Relaxed structures: amorphous Fe57Co31B12

A learned potential made each cell by melting and quenching, and DFT then relaxed it at 0 K.

A cell of the glass, with its volume free (B12Co30Fe56), relaxed in r2SCAN:
98
Lattice="10.234 0 0 0 10.234 0 0 0 10.234" pbc="T T T"
B 6.049 8.717 0.057
Fe 2.83 0.244 0.166
Co 9.811 2.871 0.326
Co 2.377 6.539 0.306
Fe 8.478 7.47 0.318
Fe 3.377 4.322 0.617
Fe 4.256 2.083 0.693
B 9.787 9.1 0.717
Fe 7.675 9.656 0.787
Co 6.543 1.435 1.117
Fe 7.753 3.324 1.09
Fe 1.182 4.572 1.2
Fe 9.296 5.307 1.339
Co 7.021 5.728 1.406
Fe 4.941 9.964 1.542
Co 4.587 6.114 1.556
Fe 1.486 2.018 1.674
Fe 9.136 1.02 1.798
Fe 0.513 7.325 1.826
Fe 1.156 9.792 1.778
Co 5.987 7.916 1.963
Co 3.084 8.392 2.011
Fe 5.589 3.865 2.303
Co 3.217 3.32 2.748
Co 2.448 6.029 2.68
Co 9.868 3.099 2.776
Fe 3 0.667 2.965
Fe 8.22 7.117 3.041
Fe 5.275 1.643 3.125
Fe 9.491 9.174 3.146
Co 7.592 2.231 3.225
Co 8.046 4.58 3.244
Fe 7.071 9.931 3.196
Co 0.141 5.366 3.641
Fe 6.124 5.873 3.682
Co 0.621 0.75 3.809
Fe 4.15 7.21 3.865
B 6.305 7.998 3.945
B 1.998 4.63 3.963
Co 1.767 8.606 3.98
Fe 4.707 9.527 4.086
Fe 1.744 2.63 4.438
Fe 4.071 4.623 4.456
Co 8.705 0.867 4.617
Co 9.921 7.476 4.719
Fe 6.604 3.581 4.781
Co 3.98 1.972 4.993
Fe 9.325 3.636 5.195
Co 1.979 6.407 5.155
Co 7.843 8.66 5.168
Fe 6.361 1.178 5.413
Fe 8.007 5.809 5.505
Fe 2.262 0.216 5.579
B 5.78 5.242 5.66
B 10.142 5.693 5.659
Fe 5.916 7.222 5.809
B 4.284 0.114 5.942
Fe 3.486 8.235 5.984
Co 0.079 9.445 6.02
Fe 0.179 1.689 6.1
Co 1.321 4.342 6.081
Fe 5.092 3.458 6.506
Fe 3.861 5.643 6.693
Fe 5.91 9.445 6.692
Fe 8.298 0.151 6.837
Fe 2.517 2.549 6.985
Fe 7.844 2.824 6.968
Fe 0.4 7.185 7.088
Co 4.792 1.386 7.335
B 1.564 8.926 7.369
Co 9.408 5.047 7.471
Fe 6.347 5.106 7.727
B 6.667 0.891 7.769
Fe 8.085 7.072 7.84
Co 1.499 0.623 8.025
B 9.762 0.828 8.025
Fe 5.1 7.687 7.986
Fe 3.475 9.611 7.977
Fe 2.558 7.217 8.103
Fe 10.136 2.852 8.15
Fe 1.869 4.857 8.486
Fe 4.05 3.559 8.607
Fe 7.195 9.127 8.657
Fe 9.584 9.055 8.669
B 3.486 1.44 8.812
Fe 6.309 2.659 8.941
Co 4.193 5.861 9.174
Co 8.167 1.256 9.283
Fe 5.346 0.266 9.42
Fe 8.097 4.875 9.423
B 0.013 4.475 9.505
Fe 0.144 6.484 9.461
Fe 1.919 2.626 9.586
Co 6.324 6.796 9.751
Fe 1.472 8.626 9.778
Co 0.252 0.674 10.047
Fe 4.059 8.181 10.124
Co 5.732 4.429 10.215

A cell of the glass, with its volume free (B12Co32Fe58), relaxed in r2SCAN:
102
Lattice="10.349 0 0 0 10.349 0 0 0 10.349" pbc="T T T"
Co 7.895 4.315 0.005
Co 7.285 7.716 0.011
Co 8.028 10.268 0.177
B 6.421 5.786 0.379
Co 9.422 6.281 0.402
Fe 1.57 9.36 0.435
Co 3.969 2.732 0.566
Co 6.888 2.249 0.847
Fe 3.839 5.462 0.886
Co 5.85 9.55 0.974
B 1.175 5.762 1.331
Fe 1.962 3.756 1.456
B 8.67 1.485 1.551
Fe 10.111 0.006 1.695
Co 5.419 7.221 1.671
Fe 5.951 4.323 1.915
Fe 2.652 7.325 1.865
Co 3.733 9.357 1.95
Fe 2.327 1.184 1.952
Co 0.185 2.344 2.048
Fe 7.833 5.887 1.977
Fe 8.527 3.498 2.088
Co 0.219 7.605 2.064
Fe 8.16 8.309 2.1
Fe 5.032 1.171 2.168
Fe 7.391 0.211 2.49
Co 10.229 5.022 2.624
Fe 3.947 3.351 2.905
Fe 1.679 9.215 3.085
Fe 2.177 5.419 3.245
Fe 5.614 9.05 3.292
Co 6.654 2.512 3.352
Co 4.377 5.744 3.353
Fe 8.856 1.519 3.835
B 10.05 3.299 3.782
Fe 6.509 6.646 3.839
Fe 1.806 2.975 3.934
Fe 9.785 9.301 3.949
Fe 3.342 0.417 3.953
Fe 8.934 6.769 4.039
Fe 3.716 7.894 4.216
Fe 0.828 0.887 4.276
Fe 8.272 4.32 4.353
Fe 0.89 7.219 4.429
Co 5.86 4.223 4.561
Fe 7.615 8.819 4.569
Fe 6.419 0.533 4.697
Fe 4.739 2.163 4.954
Co 0.571 4.792 4.984
B 5.66 8.099 5.247
Fe 3.413 4.216 5.313
Co 4.483 9.829 5.637
Co 5.105 6.007 5.704
Fe 10.073 2.67 5.844
Fe 2.649 6.456 5.805
Fe 1.995 9.134 5.884
Fe 7.517 2.415 6.012
Fe 8.654 0.287 6.088
B 1.622 3.395 6.1
Co 9.556 8.321 6.149
Fe 2.706 1.508 6.29
Co 9.338 5.783 6.261
Fe 7.321 7.106 6.352
Fe 7.221 4.714 6.502
B 0.817 7.12 6.635
Co 0.459 0.442 6.751
Fe 6.617 9.326 6.78
Fe 5.661 1.205 7.08
Co 5.114 3.501 7.079
Co 4.779 7.791 7.153
B 2.822 3.593 7.325
Fe 1.23 5.082 7.418
B 5.873 5.945 7.626
B 9.202 1.878 7.669
Fe 3.852 5.408 7.683
Co 2.527 7.618 7.939
Fe 4.026 9.974 7.893
Co 9.258 4.017 7.995
Fe 0.911 2.615 8.085
B 6.572 7.62 8.248
Fe 0.551 8.703 8.17
Co 7.698 0.668 8.312
Fe 9.926 6.561 8.392
Fe 8.388 8.701 8.353
Fe 7.205 2.964 8.473
Fe 1.963 0.216 8.57
Fe 3.552 2.114 8.587
Fe 7.658 5.884 8.706
Co 10.024 0.332 9.1
Co 5.922 9.332 9.054
Fe 2.576 4.257 9.415
B 3.289 6.3 9.381
Co 5.261 6.642 9.398
Fe 5.646 1.31 9.614
Fe 5.408 4.143 9.6
Fe 9.184 2.257 10.003
Fe 1.431 6.813 10.017
Fe 3.682 8.322 10.013
Fe 0.169 4.335 10.098
Co 3.644 0.347 10.34
Co 1.494 1.916 10.251
Co 9.713 8.519 10.304

A cell of the glass, with its volume free (B12Co30Fe56), relaxed in r2SCAN:
98
Lattice="10.2217 0 0 0 10.2217 0 0 0 10.2217" pbc="T T T"
Co 8.357 3.926 0.03
Co 5.363 6.501 0.032
B 6.554 0.745 0.345
B 0.581 0.93 0.28
Co 2.556 0.285 0.434
Co 7.006 9.046 0.397
Fe 8.738 0.441 0.786
B 7.553 7.21 0.892
Fe 9.787 2.561 1.039
Fe 2.997 5.819 1.111
Fe 4.851 10.184 1.149
Co 9.144 6.037 1.177
Co 6.868 5.313 1.332
Fe 6.983 2.566 1.368
Fe 4.929 4.117 1.421
Fe 2.912 2.942 1.493
Fe 0.781 4.476 1.478
Fe 0.65 9.478 1.603
Fe 0.999 7.058 1.765
Fe 3.18 8.529 2.146
Fe 5.928 8.165 2.152
B 3.259 0.746 2.285
Co 1.185 1.532 2.352
Co 6.901 0.209 2.458
Fe 8.727 8.412 2.456
Co 5.022 2.03 2.597
Fe 8.468 4.151 2.597
Fe 4.879 6.122 2.623
Co 8.891 1.603 3.013
B 1.849 3.385 3.155
Fe 7.481 6.493 3.314
B 6.94 2.071 3.441
B 1.499 5.109 3.383
Co 9.831 6.057 3.446
Fe 6.308 4.152 3.626
B 4.568 7.838 3.668
Fe 3.891 4.21 3.771
Co 2.137 10.026 3.787
Fe 4.692 10.095 3.76
Co 3.091 1.98 3.95
Fe 10.189 3.566 3.917
Fe 2.863 6.515 3.946
Fe 1.029 8.038 3.928
Fe 9.894 9.995 3.999
Fe 6.447 8.453 4.601
Fe 7.53 0.357 4.738
Co 0.846 1.59 4.944
Fe 5.536 2.055 5.008
Fe 8.096 2.743 5.029
Fe 5.481 6.239 5.001
Fe 1.903 3.93 5.222
Fe 8.348 5.099 5.198
Fe 8.929 7.893 5.192
Co 3.651 8.512 5.233
Fe 0.735 5.893 5.463
B 2.124 7.398 5.726
Co 3.083 0.594 5.882
Co 5.85 4.202 6.139
Fe 1.155 9.272 6.095
Fe 3.629 2.881 6.217
Fe 3.458 5.755 6.237
Fe 5.284 0.01 6.316
Fe 9.501 0.446 6.523
Fe 9.927 3.438 6.519
Co 7.348 6.628 6.62
Co 7.37 9.16 6.722
Fe 7.393 1.482 7.005
Fe 5.124 7.9 7.02
Fe 1.44 1.896 7.288
Co 9.614 5.704 7.3
B 4.206 4.295 7.601
Co 1.377 7.174 7.559
Co 3.047 8.783 7.633
Co 7.803 3.916 7.664
Fe 1.935 4.484 7.718
Fe 9.386 8.049 7.745
Fe 5.35 2.337 7.767
Co 5.547 5.809 7.975
B 3.303 2.806 8.257
Fe 3.396 0.682 8.355
Fe 6.842 7.9 8.724
Co 8.298 9.992 8.728
Co 5.835 10.204 8.654
Fe 9.574 1.796 8.768
Fe 3.285 6.424 8.799
Fe 0.801 9.912 8.761
Fe 0.001 4.075 9.03
Fe 8.118 5.982 9.165
Co 7.29 1.992 9.274
Fe 6.18 4.138 9.502
Co 3.805 4.224 9.562
Fe 0.629 6.286 9.588
Fe 1.819 2.406 9.68
Fe 4.313 8.543 9.715
B 1.893 4.589 9.94
Co 1.937 8.181 10.06
Fe 4.754 2.028 10.155
Co 9.326 8.174 10.189

A cell of the glass, with its volume free (B12Co32Fe58), relaxed in r2SCAN:
102
Lattice="10.3531 0 0 0 10.3531 0 0 0 10.3531" pbc="T T T"
B 3.876 2.342 0.056
Fe 7.857 1.82 0.202
Co 9.641 3.729 0.441
Co 7.431 5.215 0.454
Co 3.693 4.374 0.563
Co 0.282 1.6 0.662
Co 5.701 3.131 0.682
Fe 9.301 8.091 0.688
Fe 0.729 9.617 0.723
Co 2.702 0.743 0.802
Fe 1.274 4.977 0.848
Fe 7.128 9.623 0.808
Fe 3.54 6.926 0.944
Fe 6.584 7.319 1.333
B 4.425 1.544 1.664
Fe 2.492 2.783 1.836
Fe 4.684 9.563 1.816
B 9.177 2.212 1.884
Fe 5.443 5.172 1.995
Fe 9.238 5.625 2.041
Fe 0.871 7.139 1.954
Fe 8.903 0.123 2.106
Co 6.434 1.198 2.111
Co 7.68 3.574 2.236
Fe 2.402 8.954 2.32
Fe 0.361 3.434 2.731
Fe 2.952 5.112 2.739
B 0.146 9.117 2.696
Fe 0.838 0.809 2.799
Co 4.774 7.321 2.918
Fe 8.634 7.991 2.859
Fe 4.815 3.073 3.086
Co 3.133 0.91 3.323
Fe 6.711 9.192 3.368
Fe 7.071 6.207 3.508
B 6.934 2.36 3.647
Co 0.85 5.425 3.776
Co 9.131 2.014 3.927
B 7.571 0.688 3.992
Co 2.709 7.117 3.965
B 9.103 6.32 4.111
Fe 0.252 7.681 4.17
Co 4.067 9.192 4.185
Fe 5.353 0.888 4.315
Fe 2.65 3.096 4.346
Fe 8.744 4.283 4.343
Co 6.322 4.108 4.513
Fe 9.406 9.868 4.511
Fe 4.533 5.5 4.638
Fe 1.706 9.494 4.735
Fe 0.827 1.396 5.148
Fe 5.702 7.686 5.124
Fe 8.246 7.872 5.301
Co 0.659 3.696 5.353
Co 7.15 2.14 5.561
B 1.522 6.915 5.581
B 8.813 1.06 5.752
Fe 7.013 9.958 5.836
Fe 3.248 0.674 5.888
Fe 7.279 5.844 5.931
Fe 10.064 5.806 5.915
B 4.955 9.589 5.939
Fe 4.411 3.196 5.973
Fe 2.504 5.094 6.202
Fe 3.437 7.82 6.227
Fe 0.185 8.415 6.361
Co 9.281 3.009 6.562
Fe 5.482 1.19 6.904
Fe 1.899 2.527 7.124
Fe 6.598 3.755 7.117
Co 4.831 5.749 7.064
Fe 10.289 0.445 7.181
B 8.704 4.874 7.304
Fe 6.179 7.846 7.416
Co 8.509 9.262 7.4
Co 8.973 6.95 7.549
Fe 2.151 9.491 7.476
Co 1.347 6.807 7.638
Fe 8.024 1.431 7.759
Co 4.512 9.594 7.92
Fe 0.423 4.482 8.047
Co 7.158 5.738 8.36
Fe 4.252 3.662 8.543
Co 3.6 7.391 8.533
Fe 3.45 1.256 8.579
Fe 6.733 10.099 8.734
Co 10.083 2.24 8.828
Fe 0.082 8.556 8.812
Co 6.092 2.204 8.878
Co 8.285 3.697 8.891
Co 2.628 5.335 8.991
Co 1.267 0.532 9.115
B 6.344 4.139 9.354
Fe 7.676 7.824 9.392
Fe 1.908 3.002 9.716
Fe 5.234 5.961 9.658
Fe 9.658 6.031 9.68
Fe 9.102 10.339 9.661
Fe 5.302 8.427 9.925
Fe 2.959 9.171 9.958
Co 1.488 7.236 10.067
Co 5.151 0.612 10.295
